Relaxed structures: Pnma SrZnO2(001) on R-3m KDyS2(0001)

4 cells of SrZnO2(001) on 6 of KDyS2(0001), with [1-10] along [1-100]; the film is strained by +4.4% and +4.1% in the plane and −2.6% along its normal. The learned potential PET-MAD placed the film on the substrate, for up to three pairs of terminations. DFT then relaxed up to 6 Å on each side of the interface, with the rest of the substrate held and the rest of the film rigid, and the same atoms of each slab alone.

The interface (18 Dy, 18 K, 64 O, 36 S, 32 Sr and 32 Zn atoms), relaxed in r2SCAN+rVV10:
200
Lattice="-6.0276 -3.48 0 6.0276 -10.44 0 0 0 57.6" pbc="T T F"
K 1.983 -10.456 6.648
K -0.026 -6.976 6.648
K -2.035 -3.496 6.648
S 0.004 -11.596 8.527
S -2.005 -8.116 8.527
S 2.001 -8.123 8.49
S -4.014 -4.636 8.527
S -0.008 -4.644 8.49
S -2.017 -1.163 8.49
Dy -0.021 -9.291 10.017
Dy 4.033 -9.274 9.971
Dy -2.03 -5.811 10.017
Dy 2.023 -5.794 9.971
Dy -4.04 -2.331 10.017
Dy 0.014 -2.314 9.971
S 2.024 -10.43 11.486
S 6.012 -10.448 11.488
S 4.002 -6.968 11.488
S 0.014 -6.95 11.486
S -1.995 -3.47 11.486
S 1.993 -3.488 11.488
K 0 -11.6 13.619
K -2.009 -8.12 13.619
K 2.009 -8.12 13.619
K -4.018 -4.64 13.619
K 0 -4.64 13.619
K -2.009 -1.16 13.619
S 0 -9.28 15.774
S 4.018 -9.28 15.774
S -2.009 -5.8 15.774
S 2.009 -5.8 15.774
S -4.018 -2.32 15.774
S 0 -2.32 15.774
Dy 2.009 -10.44 17.256
Dy 0 -6.96 17.256
Dy 4.018 -6.96 17.256
Dy -2.009 -3.48 17.256
Dy 2.009 -3.48 17.256
Dy 0 0 17.256
S 0 -11.6 18.738
S -2.009 -8.12 18.738
S 2.009 -8.12 18.738
S -4.018 -4.64 18.738
S 0 -4.64 18.738
S -2.009 -1.16 18.738
K 0 -9.28 20.893
K 4.018 -9.28 20.893
K -2.009 -5.8 20.893
K 2.009 -5.8 20.893
K -4.018 -2.32 20.893
K 0 -2.32 20.893
S 6.013 -10.423 23.044
S -4 -6.971 23.039
S -1.995 -3.481 23.039
S -1.988 -10.431 23.072
S 2.001 -10.438 23.081
S 0.005 -6.954 23.072
Dy 2.041 -8.106 24.547
Dy -4.021 -4.649 24.452
Dy -0.017 -11.609 24.575
Dy -1.998 -8.101 24.574
Dy 0.014 -4.621 24.563
Dy -1.998 -1.162 24.565
S 2.056 -5.77 25.979
S -4.013 -2.371 25.976
S -0.003 -2.319 25.983
S 4.024 -9.286 26.087
S 0.003 -9.248 26.059
S -2.015 -5.768 26.087
K 1.921 -10.568 27.875
K 0.235 -6.808 27.91
K -4.245 -4.641 27.998
O 1.608 -9.572 30.39
O 1.435 -6.084 30.434
O -4.433 -6.024 30.442
O -4.411 -2.587 30.374
Zn 1.077 -4.294 30.936
Zn 1.109 -11.307 31.015
Zn 1.087 -7.86 31.011
Zn -4.912 -4.288 31.065
Sr -2.208 -9.551 31.186
Sr 3.918 -9.538 31.261
Sr -2.13 -6.064 31.31
Sr -2.117 -2.573 31.259
O -0.507 -11.274 32.184
O -0.523 -7.854 32.191
O -0.505 -4.298 32.204
O -0.499 -0.826 32.218
O 2.627 -11.284 32.595
O -3.405 -7.825 32.574
O 2.623 -7.802 32.571
O -3.405 -4.302 32.612
Sr 1.001 -9.545 33.636
Sr 0.996 -6.061 33.601
Sr 1.013 -2.593 33.631
Sr 1.009 -13.015 33.663
Zn 4.172 -7.788 33.746
Zn 4.171 -11.275 33.767
Zn -1.861 -7.84 33.75
Zn -1.849 -4.307 33.767
O -1.456 -6.071 34.646
O -1.445 -9.553 34.69
O 4.575 -9.531 34.671
O -1.445 -2.574 34.684
O 1.351 -11.28 35.621
O 1.351 -7.8 35.621
O -4.677 -4.32 35.621
O 1.351 -4.32 35.621
Sr -1.222 -11.282 36.615
Zn 1.684 -9.539 36.584
Sr -1.222 -7.802 36.615
Zn -4.344 -6.059 36.584
Zn 1.684 -6.059 36.584
Sr -1.222 -4.322 36.615
Zn -4.344 -2.579 36.584
Sr -1.222 -0.842 36.615
O 3.214 -9.554 37.81
O -2.814 -6.074 37.81
O 3.214 -6.074 37.81
O -2.814 -2.594 37.81
O 0.2 -13.032 37.986
O 0.201 -9.552 37.986
O 0.201 -6.072 37.986
O 0.2 -2.592 37.986
Sr 1.793 -11.281 39.181
Zn -1.33 -9.54 39.213
Zn 4.698 -9.54 39.213
Sr 1.793 -7.801 39.181
Zn -1.33 -6.06 39.213
Sr -4.235 -4.321 39.181
Sr 1.793 -4.321 39.181
Zn -1.33 -2.58 39.213
O 4.363 -11.281 40.176
O -1.665 -7.801 40.176
O 4.363 -7.801 40.176
O -1.665 -4.321 40.176
O 1.49 -13.046 41.132
O 1.49 -9.566 41.132
O 1.491 -6.085 41.132
O 1.49 -2.605 41.132
Zn 1.16 -11.309 42.094
Sr -1.961 -9.562 42.127
Sr 4.066 -9.562 42.127
Zn 1.16 -7.829 42.094
Sr -1.961 -6.082 42.127
Zn -4.868 -4.349 42.094
Zn 1.16 -4.349 42.094
Sr -1.961 -2.602 42.127
O -0.371 -11.296 43.319
O -0.371 -7.816 43.319
O -0.371 -4.336 43.319
O -0.371 -0.856 43.319
O 2.642 -11.298 43.499
O -3.385 -7.818 43.499
O 2.642 -7.818 43.499
O -3.385 -4.338 43.499
Sr 1.052 -13.045 44.692
Zn 4.174 -11.307 44.724
Sr 1.052 -9.565 44.692
Zn -1.854 -7.827 44.724
Zn 4.174 -7.827 44.724
Sr 1.052 -6.085 44.692
Zn -1.854 -4.347 44.724
Sr 1.052 -2.605 44.692
O -1.522 -9.564 45.687
O 4.505 -9.564 45.687
O -1.522 -6.084 45.687
O -1.523 -2.604 45.687
O 1.295 -11.297 46.629
O 1.295 -7.817 46.629
O -4.732 -4.337 46.629
O 1.295 -4.337 46.629
Zn 1.696 -9.557 47.542
Zn -4.331 -6.077 47.542
Zn 1.696 -6.077 47.542
Zn -4.331 -2.597 47.542
Sr -1.156 -11.294 47.701
Sr -1.156 -7.814 47.701
Sr -1.156 -4.334 47.701
Sr -1.156 -0.854 47.701
O 3.251 -9.555 48.7
O -2.777 -6.075 48.7
O 3.251 -6.075 48.7
O -2.777 -2.595 48.7
O 0.357 -13.038 49.102
O 0.357 -9.558 49.102
O 0.357 -6.078 49.102
O 0.357 -2.598 49.102
Sr 2.021 -11.298 50.006
Sr 2.021 -7.818 50.006
Sr -4.006 -4.338 50.006
Sr 2.021 -4.338 50.006
Zn -1.217 -9.554 50.339
Zn 4.811 -9.554 50.339
Zn -1.216 -6.074 50.339
Zn -1.217 -2.594 50.339
O 4.327 -11.295 50.877
O -1.701 -7.815 50.877
O 4.327 -7.815 50.877
O -1.701 -4.335 50.877

The strained slab of Pnma SrZnO2(001) alone (64 O, 32 Sr and 32 Zn atoms), relaxed in r2SCAN+rVV10:
128
Lattice="-6.0276 -3.48 0 6.0276 -10.44 0 0 0 33.6" pbc="T T F"
O 1.592 -9.537 6.572
O -4.436 -6.057 6.572
O 1.588 -6.057 6.573
O -4.44 -2.577 6.573
Zn 1.094 -11.276 7.112
Zn 1.094 -7.798 7.112
Zn -4.934 -4.318 7.112
Zn 1.094 -4.316 7.112
Sr -2.153 -9.538 7.451
Sr 3.878 -9.538 7.452
Sr -2.149 -6.058 7.452
Sr -2.153 -2.578 7.451
O -0.497 -11.277 8.338
O -0.497 -7.798 8.338
O -0.497 -4.317 8.338
O -0.497 -0.838 8.338
O 2.639 -11.278 8.758
O -3.389 -7.798 8.758
O 2.639 -7.797 8.758
O -3.389 -4.317 8.758
Sr 1.02 -13.017 9.768
Sr 1.021 -9.537 9.768
Sr 1.02 -6.057 9.767
Sr 1.021 -2.577 9.768
Zn 4.19 -11.278 9.919
Zn -1.837 -7.798 9.919
Zn 4.19 -7.797 9.919
Zn -1.838 -4.317 9.919
O -1.417 -9.538 10.821
O 4.61 -9.538 10.819
O -1.417 -6.058 10.819
O -1.417 -2.578 10.82
O 1.391 -11.277 11.769
O 1.391 -7.797 11.769
O -4.636 -4.317 11.769
O 1.391 -4.317 11.769
Zn 1.724 -9.537 12.732
Zn -4.303 -6.057 12.732
Zn 1.724 -6.057 12.732
Zn -4.303 -2.577 12.732
Sr -1.182 -11.28 12.763
Sr -1.182 -7.8 12.763
Sr -1.182 -4.32 12.763
Sr -1.182 -0.84 12.763
O 3.254 -9.551 13.958
O -2.773 -6.071 13.958
O 3.254 -6.071 13.958
O -2.773 -2.591 13.958
O 0.241 -13.03 14.134
O 0.241 -9.55 14.134
O 0.241 -6.07 14.134
O 0.241 -2.59 14.134
Sr 1.834 -11.279 15.329
Sr 1.834 -7.799 15.329
Sr -4.194 -4.319 15.329
Sr 1.834 -4.319 15.329
Zn -1.289 -9.538 15.361
Zn 4.738 -9.538 15.361
Zn -1.289 -6.058 15.361
Zn -1.289 -2.578 15.361
O 4.404 -11.279 16.324
O -1.624 -7.799 16.324
O 4.404 -7.799 16.324
O -1.624 -4.319 16.324
O 1.531 -9.563 17.28
O -4.496 -6.083 17.28
O 1.531 -6.083 17.28
O -4.496 -2.603 17.28
Zn 1.201 -11.307 18.242
Zn 1.201 -7.827 18.242
Zn -4.827 -4.347 18.242
Zn 1.201 -4.347 18.242
Sr -1.921 -9.56 18.275
Sr 4.107 -9.56 18.275
Sr -1.921 -6.08 18.275
Sr -1.921 -2.6 18.275
O -0.33 -11.294 19.467
O -0.33 -7.814 19.467
O -0.33 -4.334 19.467
O -0.33 -0.854 19.467
O 2.683 -11.296 19.647
O -3.345 -7.816 19.647
O 2.683 -7.816 19.647
O -3.345 -4.336 19.647
Sr 1.093 -13.043 20.84
Sr 1.093 -9.563 20.84
Sr 1.093 -6.083 20.84
Sr 1.093 -2.603 20.84
Zn 4.214 -11.305 20.872
Zn -1.813 -7.825 20.872
Zn 4.214 -7.825 20.872
Zn -1.813 -4.345 20.872
O -1.482 -9.562 21.835
O 4.546 -9.562 21.835
O -1.482 -6.082 21.835
O -1.482 -2.602 21.835
O 1.336 -11.295 22.777
O 1.336 -7.815 22.777
O -4.692 -4.335 22.777
O 1.336 -4.335 22.777
Zn 1.737 -9.555 23.69
Zn -4.291 -6.075 23.69
Zn 1.737 -6.075 23.69
Zn -4.291 -2.595 23.69
Sr -1.115 -11.292 23.849
Sr -1.115 -7.812 23.849
Sr -1.115 -4.332 23.849
Sr -1.115 -0.852 23.849
O 3.291 -9.553 24.848
O -2.736 -6.073 24.848
O 3.291 -6.073 24.848
O -2.736 -2.593 24.848
O 0.397 -13.036 25.25
O 0.397 -9.556 25.25
O 0.397 -6.076 25.25
O 0.397 -2.596 25.25
Sr 2.062 -11.296 26.154
Sr 2.062 -7.816 26.154
Sr -3.966 -4.336 26.154
Sr 2.062 -4.336 26.154
Zn -1.176 -9.552 26.487
Zn 4.852 -9.552 26.487
Zn -1.176 -6.072 26.487
Zn -1.176 -2.592 26.487
O 4.367 -11.293 27.025
O -1.66 -7.813 27.025
O 4.367 -7.813 27.025
O -1.66 -4.333 27.025
